Relaxed point defects in Rb2SnO2 (P212121)

Each is one defect in a periodic cell, named by the atoms that it adds and removes. Nearby atoms may have rearranged, and its site needn't be the most stable one. Unless it was free, the lattice is the bulk crystal's, which may come from another functional.

O in place of one Rb atom (O25Rb23Sn12, charge -2, atomic moments summing to 0.7 μB), loosely relaxed in r2SCAN:
60
Lattice="5.7766 0 -7.4968 5.7766 11.2747 0 11.5533 0 7.4968" pbc="T T T"
Sn 7.169 3.443 -6.635
Rb 13.005 10.963 -6.378
O 10.166 7.579 -6.259
O 7.185 2.22 -5.081
Sn 10.25 8.926 -4.77
Rb 9.939 1.618 -4.678
Rb 9.958 5.266 -4.626
O 12.269 8.82 -4.334
O 15.087 7.747 -3.36
O 9.575 7.728 -3.189
Sn 7.441 7.942 -2.928
Sn 13.057 7.641 -2.817
Rb 12.909 3.726 -2.661
Rb 7.142 3.42 -2.567
O 4.195 3.351 -2.483
O 10.056 3.36 -2.461
O 6.86 6.207 -2.092
O 13.09 8.91 -1.274
O 18.864 9.084 -1.282
O 7.429 9.159 -1.328
Rb 15.851 9.398 -1.156
Sn 15.818 2.034 -1.081
Rb 10.288 9.416 -1.065
Sn 4.252 1.988 -1.017
Rb 9.826 5.751 -0.979
Sn 10.147 2.104 -0.908
Rb 15.811 5.71 -0.862
Rb 4.417 5.642 -0.845
O 2.232 2.11 -0.5
O 13.844 2.159 -0.432
O 8.22 2.31 -0.163
O 16.709 3.232 0.345
O 11.071 3.411 0.434
O 5.144 3.163 0.47
Rb 12.928 11.079 0.592
Rb 7.243 7.3 0.826
Rb 18.776 10.977 0.892
Rb 13.024 7.316 1.036
Rb 18.8 7.436 0.976
Sn 13.062 3.389 1.058
Sn 7.092 3.385 1.206
O 10.177 7.583 1.19
O 15.965 7.639 1.193
O 12.931 2.005 2.497
Rb 10.04 1.724 2.636
O 7.053 1.935 2.579
Sn 15.744 9.068 2.586
Rb 15.96 1.722 2.728
Sn 10.124 8.947 2.657
Rb 10.118 5.322 2.816
Rb 16.346 5.503 3.135
O 12.104 8.888 3.312
O 17.667 9.185 3.33
O 14.937 7.832 4.063
Rb 7.261 0.055 4.574
Rb 12.998 0.246 4.716
Rb 12.976 3.784 4.734
Sn 12.989 7.699 4.761
O 10.013 3.395 4.94
Rb 16.036 9.221 6.33

O in place of one Sn atom (O25Rb24Sn11, charge +2, atomic moments summing to 1.5 μB), loosely relaxed in r2SCAN:
60
Lattice="5.7766 0 -7.4968 5.7766 11.2747 0 11.5533 0 7.4968" pbc="T T T"
O 6.675 3.175 -6.507
O 10.108 7.852 -6.208
O 7.065 2.841 -5.265
Rb 9.999 1.94 -5.027
Sn 10.151 9.189 -4.714
Rb 10.327 5.605 -4.564
O 12.151 9.047 -4.145
O 15.024 7.902 -3.312
O 9.297 7.991 -3.24
Rb 7.456 0.06 -2.939
Rb 12.938 3.812 -2.724
Rb 7.333 4.072 -2.717
Sn 7.287 7.818 -2.688
Sn 13.021 7.831 -2.696
O 10.06 3.503 -2.568
O 4.399 3.629 -2.536
O 18.83 8.914 -1.212
O 7.199 9.191 -1.227
O 13.116 9.205 -1.237
Sn 4.819 2.306 -1.131
Sn 10.08 2.246 -1.032
Rb 4.455 6.04 -0.951
Rb 15.808 6.04 -1
Rb 15.982 9.488 -1.046
Rb 10.11 9.649 -0.967
Rb 10.055 5.989 -0.897
O 3.223 1.24 -0.758
O 13.59 1.708 -0.708
Sn 15.616 2.388 -0.719
O 8.129 2.502 -0.399
O 11.167 3.597 0.343
O 5.315 3.542 0.407
O 14.671 3.9 0.582
Rb 1.329 0.081 0.752
Sn 12.955 2.879 0.801
Rb 13.113 11.061 0.897
Rb 13.059 7.396 1.005
Rb 18.744 10.622 0.966
Sn 7.279 3.585 1.139
Rb 18.818 7.177 1.086
Rb 7.295 7.584 1.091
O 15.972 7.794 1.237
O 10.198 7.767 1.253
O 12.926 2.019 2.536
O 7.12 2.104 2.475
Rb 10.031 1.858 2.81
Rb 15.84 1.918 2.765
Rb 15.901 5.455 2.798
Sn 10.208 9.085 2.754
Sn 15.956 9.081 2.772
Rb 10.271 5.485 2.915
O 12.193 8.82 3.333
O 17.984 8.925 3.276
O 15.115 7.852 4.22
Rb 13.173 0.041 4.542
Rb 7.108 0.039 4.555
Sn 13.109 7.62 4.762
O 10.016 3.487 5.153
Rb 13.06 3.485 5.395
Rb 15.864 9.56 6.479

O in place of one Sn atom (O25Rb24Sn11, charge -2), loosely relaxed in r2SCAN:
60
Lattice="5.7766 0 -7.4968 5.7766 11.2747 0 11.5533 0 7.4968" pbc="T T T"
Rb 6.935 0.584 -6.776
O 10.164 7.733 -6.239
O 7.108 3.138 -5.342
Rb 9.873 2.013 -5.041
Sn 10.139 9.108 -4.77
Rb 10.046 5.403 -4.661
O 7.214 1.925 -4.462
O 12.091 8.984 -4.087
O 9.268 7.901 -3.31
O 14.984 7.88 -3.341
Rb 12.89 0.257 -2.904
Rb 7.492 0.035 -2.78
Rb 12.912 3.909 -2.845
Sn 7.267 7.737 -2.75
Rb 7.293 3.888 -2.665
Sn 12.988 7.757 -2.68
O 10.113 3.568 -2.495
O 4.351 3.658 -2.548
Sn 4.731 2.12 -1.28
O 7.219 9.092 -1.288
O 13.097 9.052 -1.161
O 18.905 9.159 -1.215
Rb 15.957 9.443 -1.08
O 2.864 1.442 -1.028
Sn 10.14 2.2 -1.01
Sn 15.516 2.291 -0.967
Rb 4.469 5.855 -0.972
Rb 15.716 5.894 -0.977
Rb 10.012 9.654 -1.015
Rb 10.125 5.854 -0.83
O 13.436 2.201 -0.711
O 8.157 2.291 -0.357
O 5.267 3.446 0.334
O 10.902 3.397 0.469
O 15.459 3.606 0.56
Rb 12.956 11.142 0.833
Rb 18.723 11.158 0.829
Sn 13.054 3.527 0.935
Sn 7.222 3.51 1.028
Rb 18.838 7.385 1.01
Rb 13.079 7.459 1.14
Rb 7.292 7.609 1.104
O 16.004 7.761 1.194
O 10.204 7.806 1.254
O 13.024 2.151 2.422
O 7.118 2.116 2.477
Rb 10.106 1.861 2.699
Rb 15.995 1.926 2.718
Rb 16.16 5.298 2.706
Sn 15.96 9.074 2.703
Rb 10.296 5.41 2.835
Sn 10.15 9.119 2.757
O 17.958 8.905 3.249
O 12.132 8.944 3.407
O 15.063 7.891 4.161
Rb 13.087 0.082 4.46
Sn 13.09 7.775 4.83
Rb 13.093 3.532 5
O 9.971 3.557 4.969
Rb 15.963 9.517 6.475

O in place of one Sn atom (O25Rb24Sn11, charge +1, atomic moments summing to 0.8 μB), loosely relaxed in r2SCAN:
60
Lattice="5.7766 0 -7.4968 5.7766 11.2747 0 11.5533 0 7.4968" pbc="T T T"
O 10.107 7.884 -6.256
O 6.951 2.962 -5.745
Rb 9.908 2.005 -5.171
O 7.111 1.962 -4.702
Sn 10.173 9.191 -4.73
Rb 10.361 5.631 -4.624
O 12.156 8.97 -4.154
O 15.008 7.856 -3.303
O 9.267 7.987 -3.295
Rb 7.518 0.032 -2.95
Rb 7.309 4.044 -2.974
Rb 12.945 3.852 -2.839
Sn 13.002 7.784 -2.683
Sn 7.252 7.878 -2.737
O 10.068 3.648 -2.63
O 4.164 3.644 -2.496
Sn 4.88 2.265 -1.26
O 7.217 9.24 -1.272
Sn 10.088 2.326 -1.158
O 18.816 8.992 -1.205
O 13.11 9.15 -1.217
Rb 4.545 6.048 -1.002
Rb 15.752 6.052 -1.023
Rb 15.969 9.498 -1.032
Rb 10.097 9.665 -0.979
O 13.601 1.727 -0.883
Sn 15.617 2.399 -0.86
Rb 9.994 6.011 -0.944
O 3.311 1.244 -0.595
O 8.174 2.541 -0.464
O 11.198 3.647 0.244
O 5.367 3.556 0.28
O 14.679 3.852 0.501
Sn 12.954 2.837 0.672
Rb 1.332 0 0.808
Rb 13.056 11.188 0.773
Sn 7.297 3.635 1.049
Rb 13.009 7.444 1.01
Rb 18.796 10.646 0.975
Rb 18.795 7.218 1.122
Rb 7.294 7.6 1.051
O 10.17 7.783 1.248
O 15.969 7.745 1.26
O 12.894 1.852 2.326
O 7.162 2.161 2.399
Rb 10.068 1.882 2.746
Rb 15.897 1.989 2.683
Sn 15.916 9.105 2.735
Sn 10.176 9.072 2.773
Rb 15.536 5.43 2.867
Rb 10.375 5.473 2.908
O 17.944 9.039 3.264
O 12.149 8.773 3.364
O 15.091 7.914 4.228
Rb 7.055 0.051 4.446
Rb 13.244 0.231 4.582
Sn 13.1 7.648 4.821
O 9.989 3.566 5.061
Rb 15.873 9.61 6.446
Rb 13.232 3.559 6.505

O in place of one Sn atom (O25Rb24Sn11, charge -1, atomic moments summing to 0.6 μB), loosely relaxed in r2SCAN:
60
Lattice="5.7766 0 -7.4968 5.7766 11.2747 0 11.5533 0 7.4968" pbc="T T T"
Rb 6.981 0.434 -6.773
O 10.141 7.752 -6.24
O 7.08 3.11 -5.416
Rb 9.843 2.025 -5.118
Rb 10.089 5.427 -4.665
Sn 10.139 9.097 -4.747
O 7.191 1.914 -4.52
O 12.094 8.949 -4.082
O 9.253 7.891 -3.296
O 14.993 7.874 -3.325
Rb 12.869 0.21 -2.936
Rb 7.479 0.009 -2.847
Rb 12.92 3.884 -2.816
Sn 7.242 7.756 -2.753
Rb 7.298 3.886 -2.721
Sn 12.996 7.751 -2.662
O 4.344 3.658 -2.559
O 10.12 3.589 -2.508
Sn 4.758 2.129 -1.29
O 7.211 9.109 -1.285
O 13.1 9.065 -1.157
O 18.887 9.118 -1.22
Rb 15.949 9.496 -1.075
O 2.916 1.421 -0.972
Sn 10.16 2.238 -1.034
Rb 4.478 5.854 -0.952
Rb 15.789 6.005 -1.021
Rb 10.03 9.656 -1.005
Sn 15.551 2.36 -0.884
Rb 10.033 5.927 -0.89
O 13.478 2.051 -0.704
O 8.233 2.367 -0.312
O 5.303 3.458 0.314
O 11.033 3.507 0.419
O 15.135 3.779 0.589
Rb 12.964 11.181 0.809
Sn 13.052 3.313 0.903
Rb 18.755 10.969 0.897
Rb 18.827 7.315 1.016
Sn 7.226 3.548 1.056
Rb 13.066 7.434 1.112
Rb 7.281 7.615 1.101
O 15.988 7.804 1.191
O 10.201 7.788 1.254
O 7.133 2.139 2.489
O 12.995 2.079 2.452
Rb 10.072 1.885 2.682
Rb 16.032 1.976 2.703
Sn 15.949 9.114 2.706
Rb 10.272 5.444 2.847
Rb 16.093 5.407 2.79
Sn 10.155 9.104 2.757
O 17.957 8.924 3.231
O 12.138 8.917 3.388
O 15.068 7.907 4.155
Rb 13.164 0.06 4.478
Sn 13.092 7.749 4.811
O 9.975 3.558 5.029
Rb 13.117 3.491 5.101
Rb 15.95 9.516 6.479

O in place of one Sn atom (O25Rb24Sn11, charge -3, atomic moments summing to 0.4 μB), loosely relaxed in r2SCAN:
60
Lattice="5.7766 0 -7.4968 5.7766 11.2747 0 11.5533 0 7.4968" pbc="T T T"
Rb 6.974 0.357 -6.802
O 10.214 7.799 -6.228
O 7.112 2.852 -5.418
Rb 9.814 2.013 -5.136
Rb 10.019 5.466 -4.664
Sn 10.169 9.143 -4.74
O 7.195 1.685 -4.474
O 12.111 8.963 -4.06
O 9.256 7.939 -3.294
O 15.01 7.935 -3.329
Rb 12.9 0.311 -2.925
Rb 12.911 3.905 -2.868
Rb 7.285 3.826 -2.837
Sn 13.023 7.728 -2.674
Sn 7.257 7.76 -2.703
Rb 13.32 11.238 -2.705
O 4.373 3.613 -2.573
O 10.112 3.57 -2.526
Sn 4.78 2.063 -1.322
O 18.859 9.233 -1.305
O 7.23 9.128 -1.245
Sn 10.134 2.178 -1.057
O 13.077 8.99 -1.128
Rb 15.947 9.463 -1.083
O 2.938 1.356 -0.985
Rb 10.044 9.635 -1.015
Sn 15.485 2.358 -0.9
Rb 4.409 5.772 -0.893
Rb 15.933 5.928 -0.923
Rb 10.119 5.809 -0.804
O 13.402 2.231 -0.702
O 8.142 2.236 -0.447
O 5.324 3.369 0.291
O 10.848 3.336 0.468
O 15.319 3.698 0.607
Rb 18.683 11.205 0.799
Rb 12.951 11.108 0.873
Sn 7.272 3.483 0.958
Sn 13.014 3.557 0.965
Rb 18.856 7.6 1.018
Rb 7.293 7.589 1.101
Rb 13.08 7.439 1.155
O 15.968 7.872 1.211
O 10.195 7.778 1.251
O 7.203 2.124 2.442
O 13.019 2.158 2.434
Rb 16.025 1.939 2.667
Sn 10.132 9.147 2.708
Sn 15.932 9.158 2.736
Rb 10.14 1.883 2.76
Rb 16.047 5.4 2.758
Rb 10.292 5.445 2.893
O 17.904 8.96 3.347
O 12.124 9.094 3.318
O 15.023 7.941 4.142
Rb 13.176 0.091 4.438
Sn 13.026 7.824 4.752
O 9.954 3.586 5.014
Rb 13.121 3.519 5.183
Rb 15.941 9.483 6.449

Rb in place of one O atom (O23Rb25Sn12, charge +1), relaxed in r2SCAN:
60
Lattice="5.7766 0 -7.4968 5.7766 11.2747 0 11.5533 0 7.4968" pbc="T T T"
Sn 7.092 3.667 -6.381
O 10.067 7.804 -6.205
O 7.145 2.156 -5.053
Rb 10.13 1.978 -4.915
Sn 10.121 9.06 -4.654
Rb 10.19 5.538 -4.588
O 12.073 8.653 -4.081
Rb 13.21 11.061 -3.683
O 14.978 7.894 -3.253
O 9.244 7.846 -3.213
Rb 12.974 0.297 -2.762
O 4.151 3.693 -2.668
Rb 7.111 3.915 -2.746
Rb 12.883 3.847 -2.591
Sn 7.264 7.763 -2.584
O 10.022 3.586 -2.533
Sn 13.04 7.806 -2.474
O 13.066 9.434 -1.269
Sn 4.081 2.342 -1.22
O 7.291 9.233 -1.221
O 18.855 9.247 -1.206
Sn 15.886 2.232 -1.052
Rb 10.121 9.497 -0.985
Rb 15.953 9.538 -1.031
Rb 4.27 5.885 -0.864
Rb 15.871 5.906 -0.869
Rb 9.998 5.957 -0.907
Rb 6.932 0.894 -0.766
Sn 9.896 2.499 -0.843
O 2.224 2.692 -0.452
O 13.889 2.179 -0.438
O 5.396 3.33 0.094
Rb 1.369 0.157 0.449
O 16.692 3.474 0.43
O 11.147 3.639 0.362
Rb 18.752 11.062 0.895
Sn 13.105 3.45 1.025
Sn 7.259 3.547 1.069
Rb 12.963 7.124 1.134
Rb 7.228 7.504 1.079
Rb 18.765 7.491 1.074
O 10.21 7.741 1.286
O 15.762 8.001 1.338
Rb 13.322 10.292 1.519
O 7.201 1.751 2.024
O 12.889 2.075 2.46
Rb 15.825 1.847 2.658
Rb 10.083 1.878 2.677
Rb 15.906 5.549 2.814
Sn 10.153 9.045 2.791
Rb 10.021 5.436 2.859
Sn 15.997 9.142 2.976
O 12.118 8.847 3.445
O 17.997 8.847 3.361
O 15.07 7.853 4.327
Rb 12.989 0.113 4.442
Rb 12.846 3.911 4.676
Sn 13.068 7.776 4.938
O 9.941 3.594 4.99
Rb 15.908 9.514 6.565

Rb in place of one O atom (O23Rb25Sn12, charge +3), loosely relaxed in r2SCAN:
60
Lattice="5.7766 0 -7.4968 5.7766 11.2747 0 11.5533 0 7.4968" pbc="T T T"
Sn 7.086 3.496 -6.541
O 10.052 7.741 -6.218
O 7.173 2.263 -4.964
Rb 9.95 1.751 -4.693
Sn 10.018 9.007 -4.683
Rb 9.962 5.49 -4.552
O 11.945 8.638 -4.002
Rb 12.498 11.226 -3.472
O 9.043 7.799 -3.296
O 14.799 7.613 -3.217
Rb 7.113 3.929 -2.752
Rb 13.377 4.574 -2.796
Sn 7.061 7.827 -2.694
O 10.786 3.519 -2.558
O 4.353 3.539 -2.384
Sn 12.936 7.964 -2.319
O 7.172 9.21 -1.255
O 13.173 9.701 -1.31
Sn 15.646 2.127 -1.157
O 18.842 9.144 -1.214
Sn 11.371 2.348 -1.058
Rb 9.916 9.435 -1.08
Rb 16.032 9.382 -1.076
Sn 4.317 2.2 -0.912
Rb 10.042 5.906 -0.875
Rb 8.29 0.96 -0.77
Rb 16.006 5.768 -0.775
Rb 4.092 5.887 -0.809
O 13.54 2.669 -0.674
O 2.325 2.259 -0.396
O 16.67 3.114 0.335
O 11.186 3.697 0.49
O 5.054 3.535 0.607
Rb 6.954 11.227 0.639
Rb 18.894 10.985 0.905
Rb 18.743 7.446 1.1
Rb 7.143 7.514 1.088
Sn 13.166 3.682 1.184
Rb 13.053 7.372 1.244
O 15.902 7.745 1.219
Rb 12.179 10.533 1.166
Sn 6.909 3.648 1.329
O 10.083 7.844 1.304
O 7.338 1.788 1.703
O 13.024 2.117 2.399
Rb 10.18 1.882 2.551
Sn 15.861 9.187 2.603
Rb 15.828 1.918 2.76
Rb 10.404 5.513 2.855
Sn 9.818 8.992 2.93
Rb 15.881 5.621 3.046
O 17.808 9.038 3.315
O 11.835 8.934 3.515
O 14.859 8.085 4.051
Rb 13.247 11.256 4.403
Rb 12.944 0.167 4.511
Rb 12.986 3.769 4.834
Sn 12.965 7.776 4.832
O 10.101 3.47 4.894
Rb 15.853 9.415 6.44

Rb in place of one O atom (O23Rb25Sn12, charge -1), loosely relaxed in r2SCAN:
60
Lattice="5.7766 0 -7.4968 5.7766 11.2747 0 11.5533 0 7.4968" pbc="T T T"
Sn 7.132 3.615 -6.418
O 10.12 7.853 -6.213
O 7.129 2.125 -5.062
Rb 10.168 1.874 -4.851
Sn 10.138 9.18 -4.718
Rb 9.88 5.524 -4.5
O 12.103 8.917 -4.078
Rb 13.423 11.206 -3.379
O 14.958 7.947 -3.252
O 9.24 8.005 -3.268
Rb 7.138 3.905 -2.773
Sn 7.268 7.811 -2.669
O 9.85 3.406 -2.557
O 4.153 3.681 -2.585
Rb 12.851 3.732 -2.589
Sn 12.981 7.846 -2.533
Sn 10.383 1.889 -1.265
O 7.259 9.211 -1.237
O 18.896 9.174 -1.211
O 13.046 9.372 -1.193
Sn 3.999 2.328 -1.12
Rb 15.97 9.526 -1.056
Sn 16.038 2.233 -1.031
Rb 10.139 9.431 -0.99
Rb 15.859 5.904 -0.865
Rb 9.963 5.531 -0.764
Rb 4.363 5.913 -0.834
Rb 7.056 1.421 -0.564
O 2.042 2.545 -0.547
O 14.114 2.092 -0.32
O 11.304 3.241 0.124
O 4.947 3.423 0.377
O 16.706 3.528 0.469
Rb 1.42 0.006 0.62
Rb 18.585 11.125 0.813
Sn 13.15 3.401 0.969
Rb 12.982 7.185 1.082
Rb 7.212 7.532 1.107
Rb 18.813 7.505 1.076
Sn 6.863 3.95 1.293
O 10.211 7.64 1.311
O 15.87 7.861 1.29
Rb 13.171 10.452 1.425
O 7.181 2.051 2.099
Rb 10.02 2.02 2.425
O 12.937 2.094 2.479
Rb 15.84 1.835 2.682
Sn 10.156 9.028 2.75
Rb 15.936 5.493 2.837
Sn 15.956 9.136 2.842
Rb 9.733 5.456 2.96
O 17.957 8.969 3.328
O 12.136 8.858 3.399
O 15.07 7.868 4.253
Rb 12.956 0.194 4.503
Rb 12.863 3.941 4.604
Rb 7.605 0.234 4.667
Sn 13.076 7.757 4.882
O 9.998 3.589 5.009
Rb 15.922 9.523 6.517

Rb in place of one O atom (O23Rb25Sn12, charge +2, atomic moments summing to 0.5 μB), loosely relaxed in r2SCAN:
60
Lattice="5.7766 0 -7.4968 5.7766 11.2747 0 11.5533 0 7.4968" pbc="T T T"
Sn 7.055 3.448 -6.551
O 10.134 7.766 -6.259
O 7.155 2.165 -5.016
Sn 10.056 9.049 -4.739
Rb 10.088 5.458 -4.62
Rb 10.023 1.866 -4.545
O 11.994 8.795 -4.01
O 9.043 7.806 -3.404
Rb 6.854 0.075 -3.169
Rb 13.348 4.335 -3.185
O 14.781 7.58 -3.236
Rb 7.121 3.903 -2.821
Sn 7.057 7.843 -2.788
O 10.757 3.646 -2.473
O 4.302 3.517 -2.389
Sn 12.888 7.881 -2.383
O 7.192 9.178 -1.3
O 18.883 9.144 -1.228
Rb 16.085 9.218 -1.165
Rb 9.922 9.344 -1.201
O 13.155 9.5 -1.176
Sn 15.616 2.182 -1.095
Sn 11.356 2.45 -1.02
Sn 4.195 2.17 -0.911
Rb 9.926 5.83 -0.859
Rb 15.829 5.73 -0.79
Rb 4.196 5.829 -0.79
O 13.538 2.819 -0.675
O 2.148 2.217 -0.497
Rb 8.663 0.54 -0.138
O 16.575 3.201 0.41
O 11.183 3.741 0.578
O 4.849 3.4 0.661
Rb 7.096 11.105 0.788
Sn 6.928 3.417 0.854
Rb 18.91 11.011 0.912
Rb 18.805 7.42 1.075
Rb 7.165 7.454 1.068
Rb 11.807 10.69 1.109
Sn 13.173 3.739 1.223
Rb 13.043 7.562 1.161
O 15.968 7.736 1.193
O 10.045 7.927 1.291
O 7.214 1.792 2.006
O 13.045 2.139 2.402
Sn 15.91 9.231 2.518
Rb 10.194 1.972 2.633
Rb 15.842 1.853 2.792
Rb 10.448 5.582 2.839
Rb 15.892 5.633 3.03
Sn 9.773 9.008 2.959
O 17.846 9.135 3.255
O 11.807 8.97 3.517
O 14.892 8.197 3.991
Rb 7.481 0.027 4.361
Rb 12.937 0.252 4.598
Rb 12.987 3.85 4.825
Sn 13.023 7.816 4.783
O 10.141 3.487 4.929
Rb 15.895 9.455 6.423

Rb in place of one Sn atom (O24Rb25Sn11, charge -1), loosely relaxed in r2SCAN:
60
Lattice="5.7766 0 -7.4968 5.7766 11.2747 0 11.5533 0 7.4968" pbc="T T T"
Rb 7.462 3.71 -6.624
O 10.162 7.694 -6.259
Rb 10.015 1.78 -4.786
Sn 10.128 9.074 -4.794
O 7.251 1.935 -4.739
Rb 10.307 5.455 -4.546
O 12.089 8.951 -4.12
O 9.247 7.864 -3.347
O 14.985 7.86 -3.338
Rb 7.338 0.103 -2.79
Rb 13.011 0.242 -2.836
Sn 7.244 7.742 -2.783
Rb 7.216 3.739 -2.724
Rb 12.942 3.822 -2.736
Sn 12.994 7.74 -2.698
O 10.077 3.545 -2.455
O 4.298 3.62 -2.53
O 7.273 9.045 -1.269
Sn 4.488 2.116 -1.181
O 13.072 9.031 -1.177
O 18.884 9.179 -1.214
Rb 10.113 9.49 -1.067
Rb 15.922 9.458 -1.074
Sn 10.073 2.191 -0.974
Rb 4.527 5.872 -0.992
Rb 15.704 5.915 -0.965
Sn 15.736 2.326 -0.92
O 2.544 1.779 -0.822
Rb 10.014 5.831 -0.838
O 13.651 2.274 -0.514
O 8.079 2.293 -0.37
O 5.11 3.38 0.443
O 10.882 3.414 0.491
O 16.256 3.658 0.5
Rb 12.932 11.117 0.846
Rb 18.774 11.133 0.891
Rb 7.165 11.224 0.887
Sn 7.122 3.487 1.036
Sn 12.921 3.491 1.009
Rb 18.804 7.493 1.031
Rb 7.286 7.523 1.091
Rb 13.042 7.458 1.129
O 15.976 7.781 1.228
O 10.197 7.761 1.256
O 7.126 2.116 2.5
O 12.912 2.119 2.474
Rb 10.049 1.819 2.739
Rb 16.003 1.849 2.693
Sn 15.919 9.115 2.718
Rb 15.791 5.372 2.763
Sn 10.134 9.089 2.752
Rb 10.177 5.405 2.852
O 17.919 8.992 3.296
O 12.118 8.977 3.407
O 15.032 7.911 4.173
Rb 13.059 0.15 4.599
Rb 12.996 3.663 4.809
Sn 13.057 7.792 4.835
O 9.98 3.555 4.966
Rb 15.968 9.502 6.457

Rb in place of one Sn atom (O24Rb25Sn11, charge -2, atomic moments summing to 0.5 μB), loosely relaxed in r2SCAN:
60
Lattice="5.7766 0 -7.4968 5.7766 11.2747 0 11.5533 0 7.4968" pbc="T T T"
Rb 7.25 3.441 -6.725
O 10.238 7.814 -6.239
Rb 9.981 1.831 -4.83
O 7.213 1.79 -4.699
Sn 10.167 9.137 -4.737
Rb 10.17 5.508 -4.587
O 12.134 8.98 -4.09
O 9.272 7.922 -3.297
O 15.018 7.894 -3.327
Rb 12.973 0.278 -2.86
Rb 7.226 3.737 -2.803
Rb 12.925 3.877 -2.79
Rb 7.413 0.085 -2.723
Sn 7.272 7.736 -2.698
Sn 13.025 7.745 -2.686
O 10.094 3.541 -2.462
O 4.315 3.602 -2.533
O 18.863 9.231 -1.287
Sn 4.558 2.077 -1.211
O 7.299 9.085 -1.214
O 13.08 9.011 -1.145
Rb 15.927 9.469 -1.071
Sn 10.092 2.195 -0.974
Rb 10.121 9.526 -1.041
O 2.632 1.626 -0.88
Sn 15.64 2.29 -0.942
Rb 4.452 5.827 -0.917
Rb 10.027 5.846 -0.852
Rb 15.839 5.914 -0.92
O 13.553 2.267 -0.587
O 8.096 2.283 -0.382
O 5.157 3.339 0.414
O 10.869 3.428 0.496
O 16.015 3.58 0.545
Rb 18.756 11.161 0.847
Rb 7.192 11.117 0.916
Rb 12.946 11.099 0.874
Sn 7.145 3.481 1.022
Sn 12.932 3.502 0.982
Rb 13.06 7.436 1.137
Rb 7.287 7.497 1.106
Rb 18.859 7.702 1.079
O 15.953 7.85 1.227
O 10.199 7.751 1.258
O 12.922 2.123 2.445
O 7.148 2.113 2.492
Rb 10.061 1.84 2.741
Rb 15.977 1.808 2.728
Sn 10.129 9.116 2.723
Rb 15.913 5.402 2.769
Sn 15.91 9.135 2.755
Rb 10.195 5.42 2.867
O 12.121 9.057 3.339
O 17.874 8.975 3.409
O 15.004 7.898 4.156
Rb 13.042 0.115 4.583
Rb 13.056 3.648 4.799
Sn 13.02 7.823 4.783
O 9.976 3.563 4.978
Rb 15.97 9.475 6.428

Sn in place of one O atom (O23Rb24Sn13, charge +2), loosely relaxed in r2SCAN:
60
Lattice="5.7766 0 -7.4968 5.7766 11.2747 0 11.5533 0 7.4968" pbc="T T T"
Sn 7.253 3.441 -6.574
O 10.086 7.844 -6.226
O 7.243 2.14 -5.05
Rb 10.009 1.759 -4.709
Sn 10.128 9.155 -4.714
Rb 9.921 5.628 -4.591
O 12.096 8.862 -4.126
O 14.972 7.812 -3.315
O 9.203 7.956 -3.288
Rb 6.99 4.119 -3.119
Rb 12.984 11.22 -3.125
Rb 13.22 3.883 -2.697
Sn 12.99 7.701 -2.659
Sn 7.197 7.875 -2.725
O 4.336 3.64 -2.414
O 9.356 3.123 -1.99
O 18.804 9.148 -1.256
O 7.256 9.222 -1.254
O 13.021 9.104 -1.227
Sn 10.839 1.928 -1.111
Sn 15.935 2.087 -1.104
Rb 15.882 9.436 -1.057
Rb 10.113 9.477 -1.039
Sn 4.437 2.362 -0.9
Rb 9.989 5.82 -0.856
Rb 4.188 6.042 -0.905
Rb 15.983 5.792 -0.837
Sn 8.072 2.204 -0.563
O 2.426 2.166 -0.469
O 13.934 2.201 -0.477
O 11.219 3.346 0.272
O 16.816 3.248 0.355
O 4.884 3.626 0.717
Rb 7.104 11.115 0.792
Rb 18.893 10.973 0.944
Sn 13.2 3.454 1.005
Rb 13.024 7.344 1.027
Rb 18.751 7.474 1.048
Rb 7.219 7.593 1.047
Rb 12.787 10.707 1.097
O 10.159 7.712 1.236
O 15.926 7.757 1.249
Sn 6.817 3.9 1.305
O 7.227 2.194 2.277
O 13.045 2.115 2.465
Rb 10.191 1.849 2.655
Rb 15.941 1.861 2.733
Sn 10.055 9.037 2.739
Sn 15.906 9.151 2.688
Rb 10.273 5.485 2.925
Rb 15.755 5.563 2.912
O 12.065 8.986 3.323
O 17.898 9.085 3.306
O 14.989 7.991 4.162
Rb 7.564 0.056 4.534
Rb 13.092 0.214 4.604
Rb 13.014 3.78 4.795
Sn 12.996 7.8 4.764
O 10.106 3.49 4.956
Rb 15.913 9.493 6.435

Sn in place of one O atom (O23Rb24Sn13, charge +4), loosely relaxed in r2SCAN:
60
Lattice="5.7766 0 -7.4968 5.7766 11.2747 0 11.5533 0 7.4968" pbc="T T T"
Sn 7.373 3.862 -6.972
O 10.181 7.777 -6.262
Rb 10.116 1.601 -4.996
Sn 10.164 9.12 -4.773
Rb 10.171 5.546 -4.586
O 12.092 8.835 -4.084
Sn 7.105 2.75 -3.86
O 9.149 7.964 -3.37
O 15.006 7.854 -3.311
O 8.795 3.192 -2.853
Rb 13.025 0.049 -2.771
Sn 13.035 7.542 -2.758
O 5.524 3.341 -2.723
Sn 7.169 8.063 -2.73
Rb 13.116 10.88 -2.66
Rb 12.976 3.634 -2.645
Rb 7.366 4.922 -1.308
O 7.323 9.413 -1.253
Sn 9.751 1.994 -1.241
Sn 15.947 2.083 -1.213
O 13.012 8.732 -1.142
O 18.819 9.061 -1.149
Rb 10.164 9.456 -1.064
Sn 4.754 2.217 -1.023
Rb 15.9 9.294 -1.01
Rb 15.751 5.799 -0.854
Rb 4.185 6.085 -0.896
Rb 10.501 6.015 -0.803
O 2.696 2.705 -0.727
O 14.069 2.157 -0.349
O 10.991 3.253 -0.226
O 8.08 2.086 -0.109
O 17.062 3.238 0.235
O 5.399 3.521 0.389
Rb 7.147 11.255 0.68
Sn 12.866 3.443 0.779
Rb 18.607 11.008 0.863
Rb 12.95 10.8 1.016
Rb 7.27 7.608 1.07
Rb 13.087 7.319 1.242
Rb 18.815 7.561 1.211
O 10.177 7.727 1.253
O 15.98 7.703 1.327
Sn 7.271 3.307 1.38
Rb 15.551 1.786 2.296
O 12.757 2.183 2.314
Rb 10.029 1.72 2.569
O 6.944 1.856 2.674
Sn 15.825 9.107 2.749
Sn 10.122 9.045 2.752
Rb 10.014 5.473 2.897
Rb 16.045 5.561 2.974
O 17.822 9.245 3.328
O 12.082 8.908 3.424
O 14.987 7.861 4.226
Rb 13.108 0.292 4.493
Rb 12.8 3.868 4.463
O 10.027 3.496 4.908
Sn 13.009 7.748 4.86
Rb 15.883 9.539 6.446
